Relaxed point defects in Na2SSe (P-3m1)

Each is one defect in a periodic cell, named by the atoms that it adds and removes. Nearby atoms may have rearranged, and its site needn't be the most stable one. Unless it was free, the lattice is the bulk crystal's, which may come from another functional.

Se in place of one Na atom (Na27S14Se15, charge +3), relaxed in r2SCAN+rVV10:
56
Lattice="4.5309 0 -10.3885 2.2655 11.7717 0 11.3273 3.9239 0" pbc="T T T"
Na 6.898 3.933 -10.358
Na 11.265 4.007 -10.368
Na 9.025 7.767 -10.353
Se 6.794 11.763 -10.378
Se 6.687 1.181 -9.098
Se 13.739 5.154 -9.002
Se 6.725 9.298 -9.025
Se 11.358 9.032 -8.901
Se 15.927 9.211 -8.939
Se 13.457 13.107 -8.908
Se 9.064 5.231 -8.801
Na 13.588 10.443 -7.672
Na 9.028 2.642 -7.577
Na 4.551 2.72 -7.645
Na 6.814 6.52 -7.568
Na 11.319 6.493 -7.553
Na 9.162 10.361 -7.622
Na 15.718 14.315 -7.617
S 6.78 9.215 -6.769
S 9.004 13.008 -6.838
S 13.671 5.174 -6.741
S 4.532 5.262 -6.634
S 11.372 9.079 -6.592
S 13.514 13.036 -6.6
S 9.06 5.214 -6.499
Na 6.744 4.015 -5.154
Na 4.447 7.779 -5.18
Na 9.063 7.838 -5.186
Na 13.668 7.895 -5.192
Na 11.377 11.653 -5.219
Na 6.837 11.808 -5.246
Na 11.279 3.863 -5.146
S 9.06 10.463 -3.882
S 4.598 2.638 -3.78
S 6.745 6.594 -3.794
S 13.588 10.41 -3.738
S 11.338 6.466 -3.621
S 4.444 10.499 -3.646
S 9.111 2.666 -3.549
Na 2.393 1.36 -2.771
Na 8.958 5.324 -2.76
Na 6.799 9.184 -2.837
Na 11.309 9.153 -2.796
Na 9.08 13.039 -2.8
Na 4.531 5.227 -2.703
Na 13.567 12.95 -2.73
Se 9.051 10.445 -1.58
Se 4.654 2.571 -1.471
Se 6.761 6.648 -1.485
Se 11.394 6.376 -1.366
Se 2.194 6.463 -1.432
Se 4.378 10.524 -1.385
Se 11.429 14.495 -1.289
Na 9.095 7.901 -0.029
Na 6.851 11.68 -0.023
Na 11.217 11.736 -0.013

Se in place of one Na atom (Na27S14Se15, charge -1), loosely relaxed in r2SCAN+rVV10:
56
Lattice="4.5309 0 -10.3885 2.2655 11.7717 0 11.3273 3.9239 0" pbc="T T T"
Na 11.276 11.869 -10.386
Na 4.587 0.093 -10.31
Na 6.934 3.798 -10.343
Na 13.712 7.75 -10.281
Se 16.042 9.298 -9.06
Se 13.451 4.979 -9.041
Se 9.151 5.202 -8.868
Se 11.399 9.109 -8.939
Se 6.893 9.182 -8.95
Se 6.803 1.311 -8.817
Se 13.573 12.941 -8.844
Na 9.122 2.563 -7.678
Na 7.016 6.606 -7.738
Na 13.671 10.33 -7.652
Na 9.125 10.478 -7.698
Na 15.871 14.141 -7.731
Na 11.414 6.514 -7.638
S 13.57 4.916 -6.787
S 4.797 5.323 -6.806
Se 3.672 3.082 -6.72
S 9.151 5.212 -6.559
S 6.857 9.141 -6.638
S 11.265 9.145 -6.639
S 9.239 12.973 -6.54
S 13.656 12.955 -6.539
Na 6.788 3.796 -5.373
Na 6.889 11.85 -5.374
Na 9.033 7.862 -5.164
Na 11.352 11.746 -5.164
Na 11.287 3.847 -5.147
Na 4.566 7.891 -5.117
Na 13.173 8.096 -4.912
S 4.185 2.81 -4.451
S 11.215 6.521 -3.761
S 6.744 6.557 -3.776
S 4.532 10.52 -3.775
S 8.993 2.594 -3.747
S 9.055 10.501 -3.723
S 13.599 10.572 -3.727
Na 2.384 1.403 -2.782
Na 4.514 5.055 -2.76
Na 8.905 13.159 -2.782
Na 9.007 5.232 -2.735
Na 6.794 9.192 -2.704
Na 13.57 13.137 -2.689
Na 11.277 9.187 -2.582
Se 6.788 6.538 -1.469
Se 11.369 6.544 -1.467
Se 4.511 10.47 -1.469
Se 4.545 2.572 -1.408
Se 2.256 6.526 -1.431
Se 9.041 10.479 -1.414
Se 11.335 14.453 -1.446
Na 6.655 3.765 -0.04
Na 4.574 7.815 -0.02
Na 11.32 11.864 -0.037

Se in place of one Na atom (Na27S14Se15, charge -3), loosely relaxed in r2SCAN+rVV10:
56
Lattice="4.5309 0 -10.3885 2.2655 11.7717 0 11.3273 3.9239 0" pbc="T T T"
Na 6.834 4.219 -10.36
Na 11.54 3.683 -10.324
Na 15.756 11.818 -10.317
Se 17.368 14.323 -9.516
Se 7.085 8.182 -9.439
Se 6.794 1.411 -9.005
Se 9.19 5.218 -8.961
Se 11.295 9.305 -8.978
Se 13.528 5.272 -8.9
Se 15.779 9.103 -8.937
Se 13.514 12.948 -8.912
Na 8.658 10.364 -7.875
Na 4.501 2.516 -7.78
Na 11.291 6.63 -7.691
Na 9.007 2.625 -7.558
Na 13.58 10.439 -7.359
Na 6.738 6.596 -7.227
Na 15.934 14.276 -7.178
S 9.049 5.258 -6.665
S 11.208 9.186 -6.691
S 9.012 12.998 -6.711
S 4.531 5.081 -6.641
S 13.5 5.251 -6.604
S 13.548 13.139 -6.633
S 6.815 9.116 -6.15
Na 11.295 11.818 -5.254
Na 6.77 3.85 -5.188
Na 11.173 3.996 -5.228
Na 9.087 7.936 -5.158
Na 13.553 7.856 -5.184
Na 6.837 11.778 -5.17
Na 4.503 7.833 -5.116
S 8.943 2.664 -4.068
S 13.614 10.4 -4.103
S 4.408 10.653 -3.875
S 4.495 2.626 -3.751
S 11.303 6.684 -3.79
S 6.837 6.505 -3.688
S 9.147 10.604 -3.662
Na 6.796 9.235 -3.245
Na 13.529 13.109 -3.091
Na 4.415 5.328 -2.769
Na 9.258 5.094 -2.699
Na 11.514 9.443 -2.688
Na 9.204 13.233 -2.688
Na 2.163 1.366 -2.605
Se 4.69 10.453 -1.608
Se 4.521 2.702 -1.451
Se 11.372 6.84 -1.489
Se 6.97 6.224 -1.413
Se 9.051 10.557 -1.373
Se 11.722 14.365 -1.405
Se 2.403 7.044 -1.313
Na 4.987 7.857 -0.313
Na 8.999 7.894 -0.036
Na 6.723 11.847 -0.027

Se in place of one Na atom (Na27S14Se15, charge +2, atomic moments summing to 0.7 μB), relaxed in r2SCAN+rVV10:
56
Lattice="4.5309 0 -10.3885 2.2655 11.7717 0 11.3273 3.9239 0" pbc="T T T"
Na 6.875 3.915 -10.37
Se 6.792 11.761 -10.383
Na 11.279 4.027 -10.304
Na 13.593 7.867 -10.341
Se 6.661 1.177 -9.117
Se 6.748 9.322 -9.087
Se 11.318 9.073 -8.907
Se 15.89 9.205 -8.936
Se 13.45 13.109 -8.935
Se 8.994 5.247 -8.821
Se 13.523 5.28 -8.756
Na 9.128 10.389 -7.658
Na 13.563 10.454 -7.686
Na 9.002 2.637 -7.61
Na 4.46 2.676 -7.632
Na 6.768 6.553 -7.594
Na 15.713 14.413 -7.594
Na 11.229 6.53 -7.549
S 6.753 9.247 -6.815
S 8.965 13.021 -6.839
S 4.499 5.252 -6.632
S 11.33 9.118 -6.597
S 13.508 13.047 -6.629
S 8.996 5.218 -6.515
S 13.495 5.271 -6.485
Na 6.726 3.999 -5.168
Na 4.48 7.8 -5.206
Na 9.056 7.835 -5.188
Na 13.635 7.872 -5.178
Na 11.393 11.67 -5.209
Na 6.818 11.798 -5.232
Na 11.297 3.877 -5.146
S 4.619 10.4 -3.896
S 9.122 10.454 -3.866
S 4.605 2.63 -3.751
S 6.783 6.552 -3.784
S 13.618 10.422 -3.748
S 11.363 6.428 -3.567
S 9.15 2.654 -3.543
Na 2.402 1.261 -2.783
Na 6.89 9.138 -2.837
Na 11.354 9.117 -2.786
Na 9.112 13.041 -2.779
Na 4.549 5.225 -2.691
Na 8.986 5.29 -2.726
Na 13.65 12.998 -2.744
Se 4.595 10.393 -1.625
Se 9.126 10.429 -1.561
Se 6.8 6.603 -1.475
Se 4.668 2.569 -1.446
Se 2.228 6.471 -1.443
Se 11.372 6.352 -1.295
Se 11.452 14.501 -1.266
Na 6.844 11.656 -0.082
Na 4.533 7.811 -0.041
Na 11.252 11.766 -0.008

Se in place of one Na atom (Na27S14Se15, charge -2, atomic moments summing to 0.6 μB), loosely relaxed in r2SCAN+rVV10:
56
Lattice="4.5309 0 -10.3885 2.2655 11.7717 0 11.3273 3.9239 0" pbc="T T T"
Na 6.809 4.123 -10.351
Na 11.424 3.78 -10.284
Na 15.758 11.681 -10.342
Se 17.501 14.314 -9.729
Se 7.09 8.217 -9.51
Se 11.309 9.294 -8.956
Se 6.763 1.322 -8.909
Se 9.097 5.252 -8.935
Se 13.509 5.298 -8.892
Se 15.807 9.086 -8.894
Se 13.568 12.996 -8.913
Na 8.735 10.341 -7.774
Na 4.506 2.533 -7.715
Na 11.273 6.638 -7.689
Na 9.034 2.632 -7.603
Na 13.593 10.456 -7.454
Na 6.729 6.64 -7.262
Na 15.959 14.329 -7.338
S 11.242 9.202 -6.665
S 4.519 5.138 -6.597
S 9.039 5.275 -6.636
S 13.512 5.269 -6.598
S 9.07 13.056 -6.612
S 13.583 13.147 -6.626
S 6.788 9.173 -6.187
Na 6.787 3.904 -5.172
Na 11.223 4.023 -5.248
Na 9.065 7.947 -5.154
Na 13.559 7.851 -5.182
Na 6.823 11.795 -5.164
Na 11.328 11.795 -5.234
Na 4.512 7.868 -5.15
S 8.977 2.657 -3.952
S 13.625 10.402 -4.02
S 4.433 10.654 -3.874
S 11.304 6.68 -3.771
S 4.499 2.634 -3.735
S 6.839 6.5 -3.706
S 9.153 10.589 -3.681
Na 6.792 9.24 -3.243
Na 13.583 13.142 -3.058
Na 4.467 5.298 -2.768
Na 9.243 5.128 -2.679
Na 11.456 9.356 -2.713
Na 9.097 13.175 -2.72
Na 2.176 1.366 -2.617
Se 4.653 10.469 -1.599
Se 11.359 6.762 -1.464
Se 2.375 6.956 -1.459
Se 4.519 2.696 -1.435
Se 6.977 6.263 -1.43
Se 9.024 10.527 -1.395
Se 11.556 14.284 -1.387
Na 4.984 7.868 -0.339
Na 9.008 7.895 -0.026
Na 6.725 11.838 -0.012

S in place of one Na atom (Na27S15Se14, charge +1), relaxed in r2SCAN+rVV10:
56
Lattice="4.5309 0 -10.3885 2.2655 11.7717 0 11.3273 3.9239 0" pbc="T T T"
Na 9.04 7.846 -10.373
Se 9.09 5.23 -8.888
Se 6.765 9.153 -8.888
Se 11.327 9.169 -8.915
Se 13.556 13.144 -8.893
S 4.492 2.564 -8.82
Se 15.861 9.176 -8.797
Se 6.555 1.354 -8.722
Se 13.801 5.283 -8.707
Na 9.071 2.659 -7.566
Na 6.845 6.591 -7.567
Na 9.091 10.359 -7.555
Na 13.543 10.515 -7.607
Na 11.25 6.57 -7.532
Na 15.853 14.297 -7.53
S 9.007 5.219 -6.579
S 4.524 5.407 -6.569
S 11.38 9.125 -6.604
S 6.823 9.192 -6.58
S 13.568 13.087 -6.589
S 13.425 5.128 -6.527
S 9.204 12.97 -6.54
Na 6.68 3.903 -5.235
Na 13.687 7.813 -5.236
Na 6.793 11.855 -5.218
Na 11.23 3.9 -5.114
Na 9.092 7.824 -5.121
Na 4.546 7.907 -5.134
Na 11.418 11.714 -5.127
S 9.036 2.607 -3.761
S 6.799 6.538 -3.75
S 11.336 6.523 -3.777
S 4.53 10.51 -3.761
S 9.087 10.473 -3.804
S 13.625 10.465 -3.76
S 4.52 2.62 -3.737
Na 9.048 5.219 -2.759
Na 11.355 9.121 -2.774
Na 6.815 9.163 -2.783
Na 9.052 13.079 -2.767
Na 2.265 1.326 -2.736
Na 4.529 5.233 -2.726
Na 13.604 13.084 -2.741
Se 11.326 6.504 -1.451
Se 2.259 6.56 -1.457
Se 4.578 10.445 -1.457
Se 9.102 10.454 -1.503
Se 11.309 14.366 -1.458
Se 4.546 2.608 -1.435
Se 6.781 6.555 -1.445
Na 6.774 3.923 -0.082
Na 2.314 3.992 -0.073
Na 9.021 7.905 -0.108
Na 6.879 11.734 -0.098
Na 13.598 15.56 -0.132
Na 11.301 11.8 -0.033

S in place of one Na atom (Na27S15Se14, charge +3), relaxed in r2SCAN+rVV10:
56
Lattice="4.5309 0 -10.3885 2.2655 11.7717 0 11.3273 3.9239 0" pbc="T T T"
Na 6.908 3.922 -10.366
Na 11.287 4.024 -10.365
Na 9.019 7.796 -10.362
Se 6.646 1.156 -9.126
Se 13.805 5.132 -9.029
Se 15.939 9.245 -8.959
Se 6.727 9.373 -9.044
Se 11.366 9.023 -8.906
Se 13.447 13.12 -8.917
Se 9.067 5.243 -8.809
Na 4.562 2.756 -7.67
Na 13.582 10.457 -7.705
Na 9.026 2.649 -7.584
Na 11.33 6.486 -7.558
Na 6.82 6.557 -7.593
Na 9.175 10.364 -7.639
Na 15.706 14.325 -7.615
S 9 13.015 -6.869
S 13.693 5.186 -6.77
S 6.782 9.242 -6.787
S 4.537 5.294 -6.653
S 11.382 9.08 -6.595
S 13.503 13.043 -6.607
S 9.06 5.228 -6.506
Na 6.853 11.835 -5.266
Na 6.741 4.058 -5.163
Na 4.434 7.8 -5.192
Na 9.063 7.852 -5.196
Na 13.69 7.906 -5.204
Na 11.383 11.648 -5.225
Na 11.27 3.871 -5.125
S 9.065 10.474 -3.883
S 4.623 2.662 -3.782
S 6.74 6.628 -3.796
S 13.587 10.411 -3.737
S 11.343 6.462 -3.6
S 4.427 10.522 -3.613
S 9.126 2.691 -3.517
Na 2.421 1.383 -2.771
Na 11.306 9.146 -2.792
Na 6.792 9.223 -2.838
Na 9.101 13.049 -2.813
Na 4.541 5.249 -2.686
Na 8.945 5.343 -2.746
Na 13.563 12.948 -2.719
Se 9.057 10.46 -1.579
Se 4.683 2.585 -1.472
Se 6.755 6.685 -1.486
Se 2.185 6.459 -1.431
Se 4.318 10.572 -1.353
Se 11.398 6.328 -1.345
Se 11.482 14.548 -1.259
S 0.001 0.006 -0.002
Na 9.103 7.902 -0.023
Na 6.843 11.682 -0.02
Na 11.22 11.781 -0.017

S in place of one Na atom (Na27S15Se14, charge -1), loosely relaxed in r2SCAN+rVV10:
56
Lattice="4.5309 0 -10.3885 2.2655 11.7717 0 11.3273 3.9239 0" pbc="T T T"
Na 9.078 7.921 -10.355
Na 11.52 11.891 -10.372
Na 15.77 3.907 -10.349
Na 15.915 11.78 -10.325
Se 13.58 5.363 -9.083
Se 6.85 1.286 -8.968
Se 9.064 5.221 -8.986
Se 6.817 9.116 -8.861
Se 15.826 9.096 -8.93
Se 11.258 9.292 -8.862
Se 13.756 13.163 -8.887
Na 11.252 6.649 -7.77
Na 9.174 2.618 -7.721
Na 6.778 6.368 -7.72
Na 13.604 10.439 -7.657
Na 4.555 2.428 -7.511
Na 8.906 10.507 -7.391
Na 16.049 14.444 -7.332
S 13.416 5.375 -6.807
S 9.108 5.201 -6.675
S 9.249 13.152 -6.669
S 4.505 5.079 -6.631
S 6.847 8.769 -6.587
S 11.329 9.196 -6.562
S 13.656 13.002 -6.601
Na 11.329 3.963 -5.27
Na 4.552 7.676 -5.293
Na 11.388 11.79 -5.272
Na 6.826 3.98 -5.231
Na 9.177 7.793 -5.216
Na 13.571 7.818 -5.225
S 4.91 11.199 -4.553
S 6.892 6.673 -3.867
S 8.974 2.67 -3.813
S 4.556 2.912 -3.783
S 11.36 6.513 -3.781
S 9.372 10.434 -3.789
S 13.608 10.454 -3.777
S 4.355 9.749 -3.215
Na 6.997 9.388 -3.079
Na 8.899 13.045 -3.021
Na 9.049 5.268 -2.765
Na 4.624 5.4 -2.756
Na 2.379 1.385 -2.722
Na 11.439 9.091 -2.711
Na 13.208 12.952 -2.68
Se 6.838 6.73 -1.563
Se 4.577 2.761 -1.488
Se 2.331 6.542 -1.466
Se 11.315 6.509 -1.472
Se 9.196 10.538 -1.488
Se 11.192 14.433 -1.498
Se 4.582 10.588 -1.147
Na 2.252 3.878 -0.005
Na 6.829 4.041 -0.043
Na 9.018 7.958 -0.039

S in place of one Na atom (Na27S15Se14, charge -3), loosely relaxed in r2SCAN+rVV10:
56
Lattice="4.5309 0 -10.3885 2.2655 11.7717 0 11.3273 3.9239 0" pbc="T T T"
Na 6.874 3.74 -10.372
Na 13.589 7.884 -10.373
Na 11.082 4.232 -10.158
Se 13.992 13.37 -9.249
Se 8.837 5.541 -9.055
Se 6.512 9.511 -8.974
Se 6.999 1.25 -8.934
Se 15.873 9.088 -8.936
Se 11.314 9.322 -8.929
Se 13.431 5.356 -8.844
Na 4.55 2.453 -7.802
Na 11.217 6.682 -7.663
Na 6.679 6.767 -7.661
Na 8.901 10.428 -7.664
Na 13.696 10.667 -7.667
Na 15.797 14.358 -7.341
Na 9.238 2.492 -7.236
S 9.02 5.235 -6.778
S 4.538 5.153 -6.64
S 11.357 9.225 -6.624
S 9.029 13.041 -6.647
S 13.522 5.297 -6.549
S 6.891 9.083 -6.313
S 13.688 12.941 -6.246
Na 6.849 3.981 -5.31
Na 13.585 7.906 -5.257
Na 11.259 3.948 -5.171
Na 6.748 11.662 -5.218
Na 11.368 11.801 -5.23
Na 9.043 7.777 -5.12
Na 4.629 7.888 -5.085
S 8.96 2.778 -4.1
S 4.47 2.611 -3.915
S 11.349 6.585 -3.807
S 9.161 10.406 -3.772
S 6.874 6.521 -3.68
S 13.685 10.448 -3.65
S 4.596 10.529 -3.623
Na 9.116 13.074 -3.258
Na 13.467 13.188 -3.306
Na 4.664 5.18 -2.76
Na 6.874 9.182 -2.787
Na 2.248 1.363 -2.715
Na 11.439 9.117 -2.72
Na 9.106 4.881 -2.418
Se 4.729 2.553 -1.63
Se 11.298 6.51 -1.502
Se 9.235 10.424 -1.477
Se 2.458 6.286 -1.357
Se 6.82 6.615 -1.388
Se 4.772 10.662 -1.341
Se 10.446 14.093 -1.036
S 12.743 14.164 -0.847
Na 11.582 11.632 -0.079
Na 4.286 8.169 -0.041
Na 7.121 11.9 -0.02

S in place of one Na atom (Na27S15Se14, charge +2, atomic moments summing to 0.7 μB), loosely relaxed in r2SCAN+rVV10:
56
Lattice="4.5309 0 -10.3885 2.2655 11.7717 0 11.3273 3.9239 0" pbc="T T T"
Na 6.873 3.916 -10.375
Na 11.301 4.028 -10.305
Na 13.616 7.861 -10.341
Se 6.591 1.162 -9.153
Se 6.728 9.423 -9.12
Se 11.322 9.075 -8.916
Se 15.899 9.233 -8.943
Se 13.435 13.118 -8.939
Se 8.995 5.261 -8.829
Se 13.544 5.287 -8.76
Na 9.14 10.398 -7.673
Na 13.565 10.463 -7.696
Na 8.996 2.642 -7.61
Na 4.473 2.697 -7.646
Na 6.771 6.583 -7.604
Na 15.705 14.424 -7.598
Na 11.232 6.535 -7.548
S 8.961 13.025 -6.877
S 6.761 9.276 -6.85
S 4.503 5.275 -6.638
S 11.336 9.127 -6.602
S 13.501 13.061 -6.632
S 8.991 5.234 -6.521
S 13.505 5.281 -6.495
Na 6.833 11.81 -5.253
Na 6.725 4.032 -5.174
Na 4.481 7.823 -5.2
Na 9.064 7.853 -5.193
Na 13.644 7.883 -5.186
Na 11.401 11.675 -5.21
Na 11.292 3.895 -5.136
S 4.622 10.424 -3.894
S 9.133 10.472 -3.867
S 4.623 2.644 -3.758
S 6.788 6.581 -3.785
S 13.621 10.431 -3.75
S 9.168 2.682 -3.506
S 11.363 6.427 -3.535
Na 2.418 1.276 -2.793
Na 11.354 9.122 -2.781
Na 6.893 9.17 -2.835
Na 9.127 13.064 -2.777
Na 4.56 5.238 -2.692
Na 8.984 5.306 -2.718
Na 13.658 13.01 -2.739
Se 4.583 10.418 -1.63
Se 9.129 10.445 -1.56
Se 4.687 2.585 -1.451
Se 6.801 6.63 -1.474
Se 2.226 6.472 -1.447
Se 11.397 6.292 -1.265
Se 11.526 14.54 -1.23
Na 4.505 7.841 -0.052
Na 6.817 11.672 -0.088
S 0.007 0.001 -0.017
Na 11.253 11.785 -0.019

S in place of one Na atom (Na27S15Se14, charge -2, atomic moments summing to 0.6 μB), loosely relaxed in r2SCAN+rVV10:
56
Lattice="4.5309 0 -10.3885 2.2655 11.7717 0 11.3273 3.9239 0" pbc="T T T"
Na 15.985 11.768 -10.381
Na 11.514 11.881 -10.357
Na 11.188 4.077 -10.168
Se 6.677 9.48 -9.07
Se 6.888 1.314 -8.954
Se 8.928 5.401 -8.99
Se 15.849 9.142 -8.948
Se 11.292 9.27 -8.941
Se 13.464 5.306 -8.816
Se 13.745 13.163 -8.848
Na 4.518 2.5 -7.78
Na 11.248 6.642 -7.654
Na 6.727 6.725 -7.663
Na 8.905 10.451 -7.66
Na 13.621 10.484 -7.644
Na 15.971 14.421 -7.507
Na 9.064 2.605 -7.432
S 9.015 5.273 -6.699
S 8.996 13.052 -6.657
S 4.538 5.173 -6.646
S 11.328 9.21 -6.633
S 13.523 5.276 -6.516
S 13.607 13.037 -6.544
S 6.85 9.063 -6.33
Na 6.829 3.899 -5.261
Na 11.265 11.788 -5.276
Na 11.292 3.962 -5.181
Na 9.033 7.819 -5.156
Na 13.595 7.83 -5.214
Na 6.77 11.66 -5.164
Na 4.646 7.849 -5.138
S 9.042 2.605 -4.126
S 4.516 2.57 -3.8
S 11.326 6.583 -3.812
S 13.651 10.429 -3.834
S 6.874 6.439 -3.68
S 4.54 10.463 -3.679
S 9.121 10.455 -3.734
Na 9.148 13.094 -2.951
Na 13.488 13.087 -3.031
Na 6.882 9.114 -2.847
Na 9.113 5.006 -2.656
Na 4.598 5.196 -2.739
Na 11.38 9.161 -2.741
Na 2.216 1.307 -2.649
Se 4.616 2.617 -1.5
Se 2.348 6.512 -1.528
Se 11.287 6.568 -1.508
Se 6.793 6.554 -1.383
Se 4.835 10.537 -1.411
Se 9.177 10.498 -1.435
Se 10.935 14.363 -1.117
S 13.136 14.494 -0.808
Na 2.261 3.884 -0.022
Na 9.035 7.859 -0.013
Na 4.418 8.035 -0.037

S in place of one Se atom (Na28S15Se13, charge -2), relaxed in r2SCAN+rVV10:
56
Lattice="4.5309 0 -10.3885 2.2655 11.7717 0 11.3273 3.9239 0" pbc="T T T"
Na 6.88 3.834 -10.315
Na 11.232 3.862 -10.324
Na 11.333 11.913 -10.34
Se 15.88 9.175 -9.064
Se 13.507 5.189 -9.044
Se 6.711 1.233 -8.877
Se 6.799 9.164 -8.916
Se 11.343 9.159 -8.936
Se 9.035 5.232 -8.779
Se 13.625 13.051 -8.768
Na 9.047 2.577 -7.818
Na 11.29 6.532 -7.655
Na 6.788 6.573 -7.661
Na 9.091 10.422 -7.655
Na 13.598 10.46 -7.655
Na 15.857 14.361 -7.631
Na 4.533 2.59 -7.286
S 4.538 5.325 -6.766
S 13.477 5.163 -6.746
S 11.348 9.121 -6.623
S 6.812 9.173 -6.605
S 9.183 12.953 -6.594
S 9.03 5.31 -6.466
S 13.645 13.036 -6.459
Na 13.6 7.836 -5.254
Na 6.781 3.894 -5.248
Na 6.792 11.827 -5.233
Na 11.329 3.933 -5.142
Na 4.544 7.806 -5.133
Na 9.06 7.876 -5.141
Na 11.337 11.792 -5.122
S 4.497 2.649 -4.436
S 6.78 6.545 -3.764
S 11.338 6.551 -3.785
S 9.048 10.53 -3.764
S 13.629 10.474 -3.757
S 9.031 2.596 -3.731
S 4.54 10.501 -3.744
Na 2.706 1.584 -2.658
Na 4.527 4.741 -2.664
Na 9.065 5.231 -2.738
Na 6.796 9.168 -2.716
Na 11.339 9.167 -2.726
Na 13.604 13.095 -2.724
Na 8.621 13.36 -2.686
Se 2.282 6.504 -1.46
Se 6.779 6.518 -1.465
Se 11.384 6.541 -1.488
Se 9.058 10.485 -1.466
Se 4.553 10.524 -1.444
Se 11.3 14.399 -1.435
S 4.56 2.649 -0.897
Na 11.315 3.956 -0.018
Na 4.524 7.811 -0.024
Na 9.085 7.821 -0.029
Na 11.307 11.795 -0.031

One interstitial Na atom (Na65S32Se32, charge +1), relaxed in r2SCAN+rVV10:
129
Lattice="13.5928 7.8478 0 2.2655 11.7717 -10.3885 2.2655 11.7717 10.3885" pbc="T T T"
Se 4.48 13.056 -8.953
Se 11.243 16.963 -8.937
Na 15.854 19.611 -7.754
Na 11.29 14.352 -7.662
Na 9.012 18.304 -7.66
Na 6.768 14.377 -7.649
Na 13.388 18.195 -7.645
S 2.264 9.234 -6.639
S 4.449 13.035 -6.631
S 9.02 13.062 -6.62
S 6.76 16.983 -6.618
S 11.236 16.952 -6.622
S 13.66 20.883 -6.636
Na 6.821 11.761 -5.157
Na 11.323 11.779 -5.201
Na 4.536 15.734 -5.153
Na 9.022 15.674 -5.196
Na 13.567 15.677 -5.171
Na 11.298 19.611 -5.168
Na 15.857 19.623 -4.812
S 2.27 6.539 -3.785
S 4.535 10.465 -3.768
S 9.06 10.467 -3.769
S 6.794 14.39 -3.775
S 11.318 14.393 -3.779
S 4.53 18.319 -3.768
S 9.058 18.308 -3.778
S 13.588 18.315 -3.781
S 11.327 22.242 -3.784
S 15.861 22.246 -3.768
Na 13.592 13.099 -2.759
Na 9.073 20.92 -2.753
Na 2.27 9.124 -2.697
Na 6.808 9.146 -2.727
Na 4.56 13.103 -2.687
Na 9.065 13.085 -2.738
Na 6.8 17.008 -2.738
Na 11.32 17.001 -2.74
Na 13.575 20.953 -2.697
Na 15.856 24.87 -2.729
Se 2.268 6.54 -1.477
Se 6.786 6.524 -1.47
Se 4.537 10.463 -1.465
Se 9.065 10.471 -1.463
Se 13.59 10.488 -1.496
Se 6.808 14.396 -1.468
Se 11.337 14.404 -1.473
Se 4.532 18.318 -1.462
Se 9.08 18.313 -1.473
Se 13.606 18.321 -1.478
Se 6.815 22.223 -1.495
Se 11.325 22.238 -1.477
Se 15.859 22.245 -1.464
Se 13.574 26.161 -1.47
Na 2.252 3.956 -0.036
Na 4.532 7.844 0.005
Na 9.024 7.834 -0.042
Na 2.277 11.78 0.014
Na 6.804 11.776 0.004
Na 11.328 11.818 -0.039
Na 4.536 15.702 0.002
Na 9.06 15.695 0.002
Na 13.599 15.73 0
Na 6.834 19.6 -0.038
Na 11.361 19.613 -0.007
Na 9.075 23.517 -0.03
Na 13.589 23.549 0.002
Na 15.816 27.463 -0.037
Se 11.359 9.135 1.432
Se 4.53 20.968 1.429
Se 4.49 5.212 1.465
Se 6.814 9.15 1.465
Se 2.286 9.178 1.461
Se 4.545 13.09 1.464
Se 9.066 13.063 1.468
Se 13.583 13.16 1.457
Se 6.785 17.015 1.467
Se 11.328 17.007 1.459
Se 9.126 20.883 1.454
Se 13.62 20.942 1.459
Se 11.283 24.833 1.461
Se 15.858 24.883 1.461
Na 2.277 6.578 2.734
Na 4.551 10.472 2.739
Na 9.064 10.461 2.743
Na 13.587 10.687 2.746
Na 6.805 14.393 2.74
Na 11.292 14.413 2.734
Na 4.533 18.319 2.736
Na 9.066 18.272 2.733
Na 13.599 18.32 2.731
Na 11.363 22.232 2.729
Na 15.877 22.258 2.734
Na 6.991 22.122 2.754
S 6.815 9.145 3.77
S 2.284 9.177 3.767
S 4.544 13.087 3.77
S 9.067 13.062 3.775
S 13.586 13.169 3.772
S 6.787 17.017 3.773
S 11.332 17.007 3.765
S 9.139 20.878 3.769
S 13.62 20.939 3.765
S 15.859 24.879 3.767
Na 4.533 7.845 5.19
Na 2.275 11.778 5.165
Na 6.801 11.773 5.188
Na 11.316 11.809 5.228
Na 4.536 15.7 5.183
Na 9.062 15.696 5.195
Na 13.594 15.724 5.178
Na 6.823 19.599 5.225
Na 11.352 19.611 5.178
S 4.536 10.465 6.592
S 6.801 14.389 6.611
S 11.329 14.394 6.613
S 9.068 18.313 6.613
S 13.596 18.317 6.596
S 15.856 22.246 6.592
Na 2.267 9.143 7.61
Na 4.543 13.092 7.605
Na 9.059 13.082 7.645
Na 6.797 16.997 7.644
Na 11.315 16.997 7.635
Na 13.578 20.941 7.605
Se 6.786 14.377 8.917
Se 13.571 18.306 8.896
Na 15.857 19.62 10.027
Na 9.014 15.673 10.381
